Relaxed point defects in CdZnMg4Te2Se4 (P21)

Each is one defect in a periodic cell, named by the atoms that it adds and removes. Nearby atoms may have rearranged, and its site needn't be the most stable one. Unless it was free, the lattice is the bulk crystal's, which may come from another functional.

Te in place of one Mg atom (Cd4Mg15Se16Te9Zn4, charge +1, atomic moments summing to 0.6 μB), loosely relaxed in r2SCAN+rVV10:
48
Lattice="8.6011 -6.0347 0.0221 8.6011 6.0347 0.0221 0.0107 0 12.8545" pbc="T T T"
Te 5.249 1.715 1.137
Te 13.899 1.678 1.131
Te 9.749 -4.44 1.203
Zn 3.246 0.017 1.203
Cd 16.097 -0.025 1.23
Te 9.781 1.629 1.223
Zn 11.846 0.043 1.299
Cd 7.491 0.127 1.281
Se 3.26 -1.288 3.284
Se 11.854 -1.304 3.341
Mg 5.358 -2.768 3.389
Mg 9.728 -2.75 3.399
Se 7.534 -1.408 3.421
Mg 9.719 3.316 3.416
Mg 5.368 3.266 3.452
Se 7.526 4.632 3.451
Mg 7.595 0.295 5.339
Se 9.738 -4.372 5.386
Mg 3.278 0.236 5.353
Mg 11.844 0.256 5.382
Mg 16.162 0.256 5.425
Se 9.725 1.719 5.424
Se 13.993 1.669 5.421
Se 5.423 1.674 5.486
Se 7.634 -1.54 7.228
Mg 9.864 -2.864 7.443
Mg 5.362 -2.832 7.445
Se 3.286 -1.316 7.421
Se 11.899 -1.311 7.434
Mg 5.442 3.316 7.471
Mg 9.718 3.284 7.473
Se 7.573 4.733 7.46
Se 9.649 -4.437 9.433
Se 9.742 1.604 9.406
Te 7.008 -0.062 9.485
Mg 3.185 0.214 9.47
Mg 11.891 0.248 9.466
Mg 16.073 0.245 9.517
Se 13.98 1.745 9.587
Se 5.072 1.975 9.684
Cd 9.899 -3.085 11.65
Cd 9.741 2.96 11.639
Zn 5.224 -3.072 11.686
Te 7.481 4.593 11.685
Te 7.454 -1.599 11.837
Te 3.312 -1.314 11.777
Te 11.901 -1.21 11.837
Zn 5.315 3.188 11.835

Te in place of one Cd atom (Cd3Mg16Se16Te9Zn4, charge +4), loosely relaxed in r2SCAN+rVV10:
48
Lattice="8.6011 -6.0347 0.0221 8.6011 6.0347 0.0221 0.0107 0 12.8545" pbc="T T T"
Te 7.539 0.225 1.145
Te 5.162 1.657 1.056
Te 13.468 1.764 1.096
Te 9.588 -4.435 1.238
Zn 11.979 -0.625 1.242
Zn 3.034 -0.071 1.21
Te 10.539 1.645 1.198
Cd 16.039 -0.186 1.26
Se 7.483 -1.292 3.262
Se 3.212 -1.171 3.341
Mg 9.759 -2.805 3.448
Mg 5.206 -2.723 3.444
Se 11.918 -1.439 3.449
Mg 9.792 3.32 3.523
Se 7.545 4.574 3.477
Mg 5.439 3.177 3.561
Se 9.731 1.669 5.434
Se 14.025 1.741 5.43
Se 9.632 -4.286 5.468
Mg 16.141 0.248 5.479
Mg 3.166 0.309 5.46
Mg 7.56 0.34 5.504
Mg 11.899 0.282 5.456
Se 5.373 1.623 5.513
Se 3.201 -1.343 7.422
Se 7.535 -1.336 7.436
Mg 5.358 -2.732 7.48
Mg 9.721 -2.694 7.485
Se 11.892 -1.303 7.476
Mg 5.413 3.29 7.491
Mg 9.675 3.253 7.502
Se 7.54 4.706 7.479
Mg 3.181 0.314 9.344
Se 9.612 -4.366 9.427
Mg 7.532 0.313 9.378
Mg 16.097 0.245 9.5
Mg 11.927 0.285 9.464
Se 5.375 1.642 9.489
Se 9.725 1.574 9.484
Se 14.017 1.793 9.63
Zn 5.424 2.944 11.479
Zn 5.08 -2.961 11.617
Cd 9.79 3.049 11.622
Cd 9.757 -3.124 11.678
Te 11.975 -1.482 11.72
Te 3.253 -1.16 11.717
Te 7.444 4.54 11.704
Te 7.368 -1.45 11.801

Te in place of one Cd atom (Cd3Mg16Se16Te9Zn4, charge +2), loosely relaxed in r2SCAN+rVV10:
48
Lattice="8.6011 -6.0347 0.0221 8.6011 6.0347 0.0221 0.0107 0 12.8545" pbc="T T T"
Te 5.208 1.759 1.015
Te 13.854 1.72 1.143
Te 9.77 -4.452 1.245
Zn 3.203 -0.069 1.226
Zn 11.954 -0.1 1.23
Te 7.444 -0.009 1.185
Cd 16.069 0 1.242
Te 9.83 1.575 1.151
Se 3.24 -1.32 3.312
Se 11.876 -1.316 3.334
Se 7.529 4.635 3.442
Mg 5.322 -2.817 3.479
Mg 9.785 -2.81 3.478
Mg 5.392 3.271 3.474
Mg 9.689 3.294 3.472
Se 7.553 -1.495 3.63
Mg 3.224 0.231 5.403
Mg 11.839 0.24 5.424
Se 5.374 1.66 5.435
Se 9.698 1.68 5.429
Se 9.696 -4.364 5.478
Mg 16.141 0.244 5.458
Mg 7.543 0.282 5.512
Se 13.98 1.663 5.507
Se 3.235 -1.342 7.436
Mg 5.372 -2.769 7.511
Mg 9.686 -2.761 7.498
Se 7.521 -1.337 7.5
Se 11.837 -1.336 7.454
Mg 5.374 3.276 7.459
Mg 9.682 3.28 7.463
Se 7.521 4.696 7.464
Mg 3.22 0.245 9.437
Mg 7.493 0.362 9.388
Se 9.71 1.601 9.412
Se 9.664 -4.42 9.46
Mg 11.883 0.252 9.454
Mg 16.093 0.255 9.486
Se 5.334 1.718 9.524
Se 13.98 1.738 9.621
Te 7.447 -1.461 11.54
Zn 5.373 3.101 11.507
Cd 9.719 3.06 11.565
Cd 9.796 -3.083 11.697
Zn 5.26 -3.036 11.683
Te 7.456 4.621 11.691
Te 3.319 -1.306 11.783
Te 11.933 -1.321 11.781

Te in place of one Cd atom (Cd3Mg16Se16Te9Zn4, charge +3, atomic moments summing to 0.6 μB), loosely relaxed in r2SCAN+rVV10:
48
Lattice="8.6011 -6.0347 0.0221 8.6011 6.0347 0.0221 0.0107 0 12.8545" pbc="T T T"
Te 5.16 1.713 1.021
Te 13.843 1.721 1.142
Te 9.767 -4.449 1.242
Zn 12.006 -0.168 1.238
Zn 3.158 -0.134 1.226
Te 7.479 0.08 1.175
Te 9.916 1.563 1.159
Cd 16.067 -0.028 1.253
Se 3.217 -1.307 3.333
Se 11.892 -1.315 3.356
Se 7.528 4.623 3.449
Mg 5.28 -2.805 3.468
Mg 9.81 -2.798 3.46
Se 7.538 -1.411 3.494
Mg 5.393 3.264 3.499
Mg 9.689 3.292 3.497
Mg 3.193 0.255 5.418
Mg 11.868 0.257 5.441
Se 5.363 1.648 5.441
Se 9.71 1.668 5.435
Se 9.665 -4.325 5.466
Mg 16.14 0.24 5.467
Mg 7.543 0.318 5.52
Se 14.004 1.696 5.498
Se 3.219 -1.334 7.435
Mg 5.357 -2.752 7.512
Mg 9.706 -2.743 7.499
Se 7.524 -1.343 7.48
Se 11.86 -1.329 7.46
Mg 5.383 3.272 7.459
Mg 9.683 3.27 7.47
Se 7.527 4.687 7.465
Mg 3.201 0.256 9.425
Mg 7.504 0.366 9.371
Se 9.726 1.576 9.418
Se 9.646 -4.404 9.457
Mg 16.097 0.241 9.484
Mg 11.915 0.252 9.46
Se 5.337 1.692 9.513
Se 14.005 1.756 9.627
Zn 5.375 3.07 11.479
Te 7.428 -1.446 11.628
Cd 9.705 3.046 11.552
Zn 5.21 -3.052 11.684
Cd 9.8 -3.091 11.691
Te 7.442 4.602 11.699
Te 3.299 -1.305 11.767
Te 11.942 -1.348 11.786

Te in place of one Cd atom (Cd3Mg16Se16Te9Zn4, charge +1, atomic moments summing to 0.6 μB), loosely relaxed in r2SCAN+rVV10:
48
Lattice="8.6011 -6.0347 0.0221 8.6011 6.0347 0.0221 0.0107 0 12.8545" pbc="T T T"
Te 5.18 1.807 0.973
Te 13.859 1.731 1.12
Te 9.721 -4.448 1.246
Te 6.984 -0.373 1.196
Zn 3.202 -0.01 1.198
Cd 16.033 -0.015 1.226
Zn 11.865 0.014 1.265
Te 9.679 1.476 1.263
Se 3.295 -1.288 3.293
Se 11.939 -1.314 3.333
Mg 5.399 -2.782 3.446
Mg 5.453 3.264 3.426
Mg 9.76 3.272 3.414
Se 7.587 4.636 3.439
Mg 9.855 -2.806 3.473
Se 7.645 -1.521 3.696
Mg 3.268 0.228 5.395
Mg 11.859 0.247 5.402
Mg 16.163 0.256 5.433
Se 5.418 1.67 5.417
Se 9.737 -4.372 5.482
Mg 7.604 0.299 5.501
Se 9.744 1.724 5.458
Se 13.999 1.674 5.482
Se 3.265 -1.321 7.448
Se 11.831 -1.338 7.432
Mg 5.382 3.287 7.44
Mg 5.392 -2.769 7.496
Mg 9.678 -2.761 7.494
Se 7.528 -1.305 7.517
Mg 9.7 3.311 7.491
Se 7.528 4.718 7.454
Mg 11.826 0.241 9.441
Mg 7.493 0.389 9.422
Se 9.669 -4.401 9.473
Mg 3.22 0.247 9.47
Mg 16.098 0.264 9.493
Se 5.324 1.746 9.516
Se 9.696 1.65 9.451
Se 13.946 1.692 9.567
Te 7.424 -1.497 11.497
Zn 5.368 3.167 11.488
Zn 5.264 -3.055 11.623
Cd 9.799 -3.044 11.724
Te 7.498 4.613 11.671
Te 3.297 -1.334 11.784
Te 11.92 -1.271 11.797
Cd 9.726 2.943 11.754

Te in place of one Zn atom (Cd4Mg16Se16Te9Zn3, charge +2), loosely relaxed in r2SCAN+rVV10:
48
Lattice="8.6011 -6.0347 0.0221 8.6011 6.0347 0.0221 0.0107 0 12.8545" pbc="T T T"
Te 14.056 1.855 1.018
Te 5.285 1.742 1.119
Te 9.639 1.68 1.137
Cd 7.377 -0.089 1.224
Cd 16.181 -0.071 1.234
Zn 3.286 0.028 1.239
Te 11.909 -0.005 1.197
Te 9.792 -4.43 1.252
Se 3.254 -1.287 3.304
Se 7.523 4.614 3.448
Mg 9.636 -2.841 3.514
Mg 5.337 -2.741 3.496
Se 7.518 -1.415 3.46
Mg 5.403 3.194 3.503
Mg 9.738 3.329 3.496
Se 11.815 -1.462 3.669
Mg 3.229 0.24 5.406
Mg 7.549 0.242 5.439
Se 9.687 1.693 5.429
Se 9.667 -4.401 5.5
Mg 16.118 0.227 5.459
Se 5.389 1.635 5.498
Se 13.971 1.665 5.459
Mg 11.818 0.279 5.554
Mg 5.4 -2.745 7.449
Se 3.238 -1.356 7.426
Mg 9.672 -2.782 7.504
Se 11.836 -1.367 7.512
Se 7.544 -1.335 7.458
Mg 5.384 3.248 7.511
Mg 9.66 3.299 7.451
Se 7.5 4.697 7.464
Se 9.685 -4.456 9.448
Mg 3.252 0.232 9.431
Mg 7.492 0.257 9.445
Mg 11.856 0.371 9.351
Se 9.66 1.62 9.395
Mg 16.1 0.259 9.47
Se 13.989 1.744 9.538
Se 5.362 1.694 9.574
Zn 5.34 -2.873 11.468
Te 11.921 -1.402 11.511
Cd 9.748 3.123 11.508
Cd 9.664 -3.125 11.688
Te 7.49 -1.418 11.672
Zn 5.418 2.954 11.651
Te 7.418 4.613 11.671
Te 3.332 -1.268 11.791

Te in place of one Zn atom (Cd4Mg16Se16Te9Zn3, charge +1, atomic moments summing to 0.6 μB), loosely relaxed in r2SCAN+rVV10:
48
Lattice="8.6011 -6.0347 0.0221 8.6011 6.0347 0.0221 0.0107 0 12.8545" pbc="T T T"
Te 14.071 1.894 0.986
Te 5.297 1.737 1.097
Te 12.388 -0.387 1.219
Zn 3.316 0.022 1.209
Cd 7.509 0.045 1.237
Cd 16.168 -0.022 1.22
Te 9.817 1.589 1.243
Te 9.817 -4.436 1.251
Se 3.196 -1.272 3.294
Mg 5.27 -2.742 3.439
Se 7.448 -1.405 3.436
Mg 9.666 3.312 3.428
Se 7.462 4.644 3.44
Mg 9.552 -2.842 3.497
Mg 5.338 3.211 3.477
Se 11.731 -1.511 3.735
Mg 7.532 0.242 5.413
Mg 3.203 0.252 5.38
Se 9.642 1.734 5.447
Se 13.926 1.682 5.438
Se 9.625 -4.403 5.499
Mg 16.071 0.23 5.456
Mg 11.762 0.296 5.538
Se 5.372 1.639 5.479
Mg 5.391 -2.735 7.435
Se 3.23 -1.334 7.415
Se 7.549 -1.336 7.437
Mg 9.681 -2.776 7.497
Se 11.833 -1.332 7.53
Mg 5.37 3.248 7.497
Mg 9.647 3.32 7.477
Se 7.477 4.715 7.473
Mg 3.25 0.246 9.432
Mg 7.55 0.253 9.43
Mg 11.862 0.4 9.393
Se 9.679 1.672 9.441
Se 9.681 -4.434 9.454
Mg 16.102 0.26 9.5
Se 5.399 1.658 9.529
Se 14.003 1.778 9.544
Zn 5.331 -2.81 11.475
Te 11.938 -1.461 11.471
Zn 5.426 2.939 11.602
Cd 9.631 -3.096 11.711
Te 7.484 -1.363 11.686
Cd 9.73 3.012 11.711
Te 7.44 4.595 11.681
Te 3.281 -1.262 11.766

Mg in place of one Se atom (Cd4Mg17Se15Te8Zn4, charge +2), loosely relaxed in r2SCAN+rVV10:
48
Lattice="8.6011 -6.0347 0.0221 8.6011 6.0347 0.0221 0.0107 0 12.8545" pbc="T T T"
Te 9.757 1.587 1.13
Te 5.173 1.709 1.087
Cd 7.387 -0.121 1.23
Zn 12.007 -0.049 1.217
Te 13.948 1.662 1.181
Mg 7.515 3.146 1.17
Te 9.548 -4.609 1.339
Zn 3.065 -0.064 1.251
Cd 15.886 -0.267 2.066
Mg 5.431 -2.756 3.423
Mg 9.728 -2.764 3.404
Se 3.357 -1.223 3.379
Se 11.78 -1.2 3.354
Mg 10.129 3.108 3.41
Mg 5.327 3.473 3.371
Se 7.567 -1.374 3.499
Mg 7.531 0.305 5.441
Mg 3.318 0.356 5.441
Se 5.449 1.851 5.365
Se 9.75 -4.277 5.478
Mg 11.807 0.272 5.488
Se 13.96 1.717 5.486
Se 9.682 1.767 5.463
Mg 16.17 0.51 5.706
Se 7.54 4.748 7.447
Mg 5.389 -2.727 7.55
Se 3.284 -1.252 7.454
Se 7.525 -1.281 7.472
Se 11.839 -1.295 7.509
Mg 5.378 3.314 7.499
Mg 9.736 3.359 7.499
Mg 9.684 -2.71 7.561
Se 9.68 1.653 9.417
Se 9.678 -4.42 9.493
Mg 3.267 0.285 9.513
Mg 7.496 0.299 9.491
Mg 11.833 0.265 9.547
Mg 16.097 0.299 9.508
Se 13.958 1.721 9.622
Se 5.374 1.765 9.56
Cd 9.729 3.169 11.533
Zn 5.3 3.114 11.59
Zn 5.395 -3.03 11.695
Te 7.458 -1.43 11.677
Cd 9.639 -3.152 11.811
Te 11.811 -1.363 11.835
Te 3.388 -1.308 11.829
Te 7.395 4.733 11.81

Mg in place of one Se atom (Cd4Mg17Se15Te8Zn4, charge +4), relaxed in r2SCAN+rVV10:
48
Lattice="8.6011 -6.0347 0.0221 8.6011 6.0347 0.0221 0.0107 0 12.8545" pbc="T T T"
Te 5.216 1.723 1.114
Te 9.877 -4.447 1.243
Cd 16.27 -0.104 1.224
Te 14.042 1.676 1.211
Zn 3.305 -0.085 1.333
Cd 7.439 0.026 1.273
Mg 12.056 -0.226 1.408
Te 9.894 1.441 1.375
Se 3.226 -1.307 3.4
Mg 9.089 -3.235 3.526
Se 7.444 -1.371 3.507
Mg 5.974 2.733 3.52
Mg 9.736 3.309 3.495
Se 7.549 4.655 3.499
Mg 5.287 -2.738 3.55
Mg 3.187 0.18 5.487
Se 13.969 1.644 5.531
Se 9.54 1.693 5.477
Se 9.614 -4.476 5.597
Mg 7.501 0.094 5.619
Mg 16.072 0.119 5.622
Se 5.364 1.545 5.601
Mg 11.731 0.585 5.902
Se 11.788 -1.452 7.356
Se 3.183 -1.438 7.488
Mg 9.614 -2.853 7.586
Mg 5.334 -2.812 7.597
Se 7.484 -1.447 7.621
Mg 5.348 3.187 7.577
Mg 9.583 3.275 7.556
Se 7.428 4.651 7.627
Mg 11.801 0.09 9.356
Se 9.695 1.513 9.443
Se 9.682 -4.502 9.541
Mg 3.201 0.115 9.504
Mg 7.439 0.269 9.494
Mg 16.091 0.227 9.617
Se 5.273 1.637 9.634
Se 13.875 1.65 9.751
Zn 5.585 -2.803 11.627
Zn 5.432 2.976 11.632
Cd 9.74 -3.073 11.699
Te 7.605 -1.335 11.747
Cd 9.662 2.836 11.7
Te 7.509 4.494 11.744
Te 11.98 -1.298 11.777
Te 3.321 -1.467 11.896
Zn 12.181 1.609 12.095

Mg in place of one Se atom (Cd4Mg17Se15Te8Zn4, charge -2), loosely relaxed in r2SCAN+rVV10:
48
Lattice="8.6011 -6.0347 0.0221 8.6011 6.0347 0.0221 0.0107 0 12.8545" pbc="T T T"
Te 9.841 1.442 1.026
Zn 12.016 0.035 1.141
Zn 3.134 0.069 1.11
Te 5.144 1.691 1.098
Te 9.503 -4.576 1.158
Cd 7.413 0.085 1.204
Te 14.141 1.503 1.161
Cd 7.414 4.5 2.346
Mg 9.71 3.219 3.144
Mg 9.654 -2.71 3.223
Se 11.654 -1.207 3.247
Mg 5.309 -2.855 3.311
Se 3.263 -1.241 3.287
Se 7.445 -1.42 3.399
Mg 5.19 3.403 3.43
Mg 0.678 0.089 3.658
Mg 15.363 -0.326 5.019
Mg 11.725 0.269 5.348
Se 9.618 1.765 5.317
Se 10.068 -4.129 5.362
Mg 3.433 0.248 5.439
Mg 7.559 0.221 5.352
Se 5.483 1.718 5.438
Se 13.786 1.781 5.488
Se 7.533 -1.352 7.422
Se 11.835 -1.281 7.448
Mg 9.591 3.332 7.37
Se 7.445 4.757 7.441
Mg 5.352 -2.775 7.528
Mg 9.714 -2.776 7.493
Se 3.209 -1.314 7.473
Mg 5.372 3.266 7.508
Se 9.648 1.634 9.331
Mg 7.488 0.242 9.445
Se 9.657 -4.438 9.458
Mg 3.232 0.227 9.544
Mg 11.841 0.288 9.483
Mg 16.06 0.176 9.573
Se 5.356 1.698 9.566
Se 13.963 1.733 9.628
Cd 9.572 3.042 11.602
Cd 9.699 -2.974 11.707
Te 7.39 -1.419 11.668
Te 11.944 -1.361 11.723
Zn 5.44 3.061 11.668
Zn 5.347 -3.109 11.817
Te 3.296 -1.424 11.782
Te 7.42 4.712 11.871

Mg in place of one Se atom (Cd4Mg17Se15Te8Zn4, charge -4), loosely relaxed in r2SCAN+rVV10:
48
Lattice="8.6011 -6.0347 0.0221 8.6011 6.0347 0.0221 0.0107 0 12.8545" pbc="T T T"
Te 5.38 1.613 0.948
Zn 3.242 0.051 1.111
Te 13.748 1.6 1.083
Te 9.695 -4.454 1.218
Cd 15.959 -0.025 1.233
Te 9.987 1.437 1.207
Cd 7.677 -0.025 1.28
Mg 11.923 -2.432 1.462
Zn 11.905 -0.297 2.868
Se 3.248 -1.319 3.204
Mg 5.344 -2.862 3.336
Mg 9.73 3.185 3.345
Se 7.546 -1.531 3.42
Se 7.542 4.534 3.382
Mg 10.219 -2.209 3.851
Mg 13.512 -2.188 3.93
Mg 3.236 0.261 5.246
Mg 7.656 0.179 5.317
Mg 16.031 0.197 5.32
Se 9.634 -4.447 5.376
Mg 11.837 0.022 5.384
Se 5.456 1.54 5.363
Se 9.687 1.774 5.514
Se 13.979 1.768 5.538
Mg 5.285 3.287 7.245
Mg 9.728 -2.805 7.339
Se 3.227 -1.304 7.362
Se 7.443 4.721 7.424
Mg 5.423 -2.682 7.471
Se 7.615 -1.318 7.455
Mg 9.63 3.346 7.476
Se 11.788 -1.301 7.679
Se 9.634 -4.49 9.335
Se 5.395 1.657 9.346
Mg 3.243 0.236 9.399
Mg 7.591 0.291 9.429
Mg 15.997 0.276 9.433
Se 9.699 1.74 9.491
Mg 11.842 0.342 9.59
Se 13.949 1.831 9.599
Zn 5.33 2.889 11.473
Cd 9.687 -3.129 11.61
Te 7.509 -1.371 11.638
Te 7.327 4.632 11.587
Te 11.921 -1.46 11.679
Te 3.305 -1.317 11.692
Zn 5.42 -2.961 11.803
Cd 9.602 3.062 11.878

Mg in place of one Se atom (Cd4Mg17Se15Te8Zn4, charge +3, atomic moments summing to 0.3 μB), loosely relaxed in r2SCAN+rVV10:
48
Lattice="8.6011 -6.0347 0.0221 8.6011 6.0347 0.0221 0.0107 0 12.8545" pbc="T T T"
Te 5.227 1.685 1.05
Cd 7.435 -0.15 1.216
Zn 11.987 -0.068 1.224
Cd 16.023 0.129 1.244
Te 9.733 1.591 1.151
Te 13.829 1.755 1.184
Mg 7.519 3.231 1.233
Te 9.765 -4.483 1.35
Zn 3.134 -0.138 1.251
Se 3.365 -1.217 3.406
Se 11.755 -1.168 3.38
Mg 4.907 3.087 3.428
Mg 5.443 -2.738 3.481
Mg 9.677 -2.7 3.484
Se 7.543 -1.341 3.511
Mg 10.259 3.002 3.452
Se 9.771 -4.253 5.505
Mg 3.275 0.293 5.52
Mg 7.547 0.287 5.48
Se 9.693 1.735 5.503
Se 13.955 1.735 5.517
Se 5.418 1.758 5.477
Mg 11.832 0.268 5.552
Mg 16.178 0.604 5.817
Se 3.252 -1.292 7.508
Se 7.525 -1.3 7.491
Se 11.856 -1.304 7.541
Mg 5.385 3.326 7.535
Mg 9.71 3.344 7.523
Se 7.538 4.757 7.453
Mg 5.379 -2.713 7.575
Mg 9.697 -2.686 7.587
Se 9.667 1.616 9.414
Se 9.673 -4.407 9.495
Mg 3.246 0.305 9.499
Mg 7.489 0.27 9.508
Mg 11.845 0.292 9.533
Mg 16.091 0.339 9.487
Se 5.37 1.738 9.561
Se 13.958 1.735 9.637
Cd 9.817 3.073 11.543
Zn 5.234 3.078 11.564
Zn 5.369 -3.002 11.684
Te 7.454 -1.457 11.684
Te 7.421 4.6 11.66
Cd 9.686 -3.102 11.772
Te 3.374 -1.284 11.805
Te 11.843 -1.316 11.826

Mg in place of one Se atom (Cd4Mg17Se15Te8Zn4, charge +1, atomic moments summing to 0.3 μB), loosely relaxed in r2SCAN+rVV10:
48
Lattice="8.6011 -6.0347 0.0221 8.6011 6.0347 0.0221 0.0107 0 12.8545" pbc="T T T"
Te 9.802 1.606 1.113
Te 5.224 1.75 1.071
Mg 7.562 3.279 1.081
Zn 3.121 -0.028 1.248
Zn 12.032 -0.024 1.222
Te 14.094 1.524 1.224
Cd 7.449 -0.064 1.256
Te 9.555 -4.655 1.356
Cd 16.06 -0.326 2.63
Mg 5.376 -2.812 3.412
Mg 9.738 -2.793 3.421
Se 3.301 -1.256 3.36
Se 11.815 -1.227 3.35
Mg 9.836 3.296 3.359
Mg 5.395 3.453 3.409
Se 7.544 -1.414 3.487
Mg 3.271 0.338 5.419
Mg 7.524 0.272 5.427
Mg 11.785 0.317 5.443
Se 5.43 1.805 5.379
Se 9.635 1.791 5.386
Se 9.729 -4.269 5.52
Mg 16.096 0.451 5.459
Se 13.894 1.789 5.562
Mg 9.686 3.354 7.449
Se 7.517 4.774 7.363
Se 7.52 -1.284 7.489
Se 11.837 -1.275 7.478
Se 3.237 -1.243 7.468
Mg 5.38 3.32 7.482
Mg 5.354 -2.698 7.595
Mg 9.691 -2.711 7.569
Mg 16.096 0.303 9.411
Se 9.691 1.635 9.371
Se 9.68 -4.409 9.513
Mg 3.253 0.269 9.538
Mg 7.502 0.292 9.505
Mg 11.85 0.254 9.539
Se 5.365 1.746 9.536
Se 13.961 1.731 9.656
Zn 5.338 3.147 11.538
Cd 9.738 3.156 11.492
Te 7.457 -1.422 11.712
Te 7.43 4.742 11.685
Cd 9.628 -3.16 11.845
Zn 5.435 -3.094 11.79
Te 11.815 -1.372 11.835
Te 3.419 -1.346 11.847

Mg in place of one Se atom (Cd4Mg17Se15Te8Zn4, charge -1, atomic moments summing to 0.3 μB), loosely relaxed in r2SCAN+rVV10:
48
Lattice="8.6011 -6.0347 0.0221 8.6011 6.0347 0.0221 0.0107 0 12.8545" pbc="T T T"
Te 9.806 1.461 1.03
Te 9.55 -4.511 1.109
Zn 3.191 0.117 1.106
Te 5.215 1.73 1.11
Cd 7.418 0.029 1.19
Zn 11.978 0.031 1.177
Te 14.133 1.468 1.181
Cd 7.355 4.718 2.393
Mg 9.7 3.204 3.142
Mg 5.324 -2.871 3.317
Mg 9.62 -2.722 3.251
Se 3.286 -1.225 3.297
Se 11.619 -1.216 3.285
Se 7.43 -1.415 3.417
Mg 0.904 0.047 3.445
Mg 5.158 3.422 3.427
Mg 15.416 -0.285 5.051
Se 9.88 -4.284 5.343
Se 9.596 1.785 5.32
Mg 7.531 0.235 5.366
Mg 11.692 0.278 5.37
Se 5.451 1.749 5.432
Mg 3.41 0.264 5.481
Se 13.809 1.735 5.478
Se 7.527 -1.352 7.422
Se 11.801 -1.313 7.433
Mg 9.605 3.325 7.391
Se 7.45 4.762 7.403
Mg 5.372 -2.803 7.537
Mg 9.681 -2.812 7.466
Se 3.23 -1.336 7.478
Mg 5.36 3.267 7.521
Se 9.644 1.639 9.35
Se 9.661 -4.475 9.433
Mg 7.485 0.246 9.449
Mg 11.822 0.266 9.479
Mg 3.251 0.208 9.551
Mg 16.055 0.173 9.586
Se 5.357 1.709 9.574
Se 13.955 1.705 9.634
Cd 9.718 -2.948 11.617
Cd 9.593 3.067 11.6
Te 7.392 -1.439 11.655
Te 11.955 -1.349 11.745
Zn 5.447 3.067 11.663
Zn 5.362 -3.127 11.817
Te 3.323 -1.42 11.813
Te 7.428 4.714 11.921

Mg in place of one Te atom (Cd4Mg17Se16Te7Zn4, charge +2), relaxed in r2SCAN+rVV10:
48
Lattice="8.6011 -6.0347 0.0221 8.6011 6.0347 0.0221 0.0107 0 12.8545" pbc="T T T"
Cd 7.854 5.398 0.73
Te 14.134 1.513 1.103
Te 9.784 1.685 1.143
Cd 7.615 -0.036 1.239
Te 5.344 1.626 1.189
Te 9.731 -4.587 1.278
Zn 3.3 -0.032 1.253
Zn 11.883 0.13 1.296
Se 3.299 -1.387 3.316
Se 11.824 -1.281 3.31
Se 7.563 4.591 3.282
Mg 5.426 -2.813 3.437
Mg 9.717 -2.788 3.426
Mg 5.359 3.304 3.435
Se 7.554 -1.417 3.474
Mg 9.727 3.218 3.463
Mg 16.199 0.216 5.243
Mg 3.275 0.198 5.37
Mg 7.523 0.256 5.436
Mg 11.837 0.261 5.387
Se 9.733 -4.368 5.458
Se 14.038 1.638 5.484
Se 5.367 1.713 5.468
Se 9.691 1.669 5.5
Se 7.538 4.688 7.338
Mg 9.742 -2.704 7.434
Mg 5.422 -2.78 7.46
Se 3.284 -1.386 7.451
Se 7.544 -1.331 7.511
Se 11.833 -1.216 7.511
Mg 9.697 3.248 7.519
Mg 5.334 3.324 7.481
Mg 16.288 0.546 8.944
Se 9.847 -4.37 9.429
Mg 3.356 0.173 9.472
Mg 7.547 0.288 9.512
Mg 11.663 0.348 9.531
Se 5.409 1.77 9.577
Se 9.571 1.852 9.678
Se 14.043 1.571 9.757
Te 7.456 -1.435 11.691
Mg 14.421 -0.183 11.722
Cd 9.556 -3.23 11.774
Zn 5.308 -2.911 11.831
Te 3.222 -1.348 11.807
Te 11.886 -1.342 11.84
Zn 4.955 2.635 11.754
Cd 9.183 3.488 11.837

Mg in place of one Te atom (Cd4Mg17Se16Te7Zn4, charge +4), loosely relaxed in r2SCAN+rVV10:
48
Lattice="8.6011 -6.0347 0.0221 8.6011 6.0347 0.0221 0.0107 0 12.8545" pbc="T T T"
Te 13.919 1.641 0.986
Te 10.047 -4.177 1.071
Te 9.571 1.666 1.149
Cd 7.481 -0.147 1.217
Zn 3.251 -0.048 1.188
Cd 16.48 0.322 1.203
Te 5.301 1.738 1.153
Mg 14.083 -1.34 1.267
Zn 11.715 0.561 1.761
Se 3.182 -1.312 3.24
Se 11.946 -1.341 3.221
Se 7.386 4.698 3.252
Mg 5.282 -2.788 3.392
Mg 9.66 -2.714 3.401
Se 7.458 -1.452 3.433
Mg 9.622 3.316 3.398
Mg 5.404 3.086 3.735
Se 9.662 -4.38 5.305
Mg 16.061 0.312 5.347
Se 9.643 1.667 5.349
Mg 3.15 0.161 5.371
Mg 7.531 0.189 5.413
Mg 11.793 0.237 5.359
Se 13.896 1.671 5.402
Se 5.328 1.529 5.618
Se 7.452 4.691 7.299
Mg 5.33 -2.772 7.414
Mg 9.616 -2.834 7.364
Se 3.163 -1.405 7.401
Se 7.499 -1.414 7.402
Se 11.759 -1.379 7.372
Mg 9.591 3.257 7.396
Mg 5.334 3.291 7.506
Mg 11.727 0.511 9.02
Se 9.626 -4.533 9.295
Mg 7.443 0.196 9.335
Mg 15.99 0.229 9.303
Mg 3.203 0.166 9.402
Se 9.539 1.653 9.427
Se 5.31 1.672 9.522
Se 13.887 1.694 9.531
Cd 9.269 -3.283 11.474
Zn 5.225 -2.962 11.512
Te 7.34 -1.394 11.624
Zn 5.797 2.578 11.618
Cd 9.649 3.09 11.606
Te 7.266 4.719 11.702
Te 3.249 -1.295 11.766
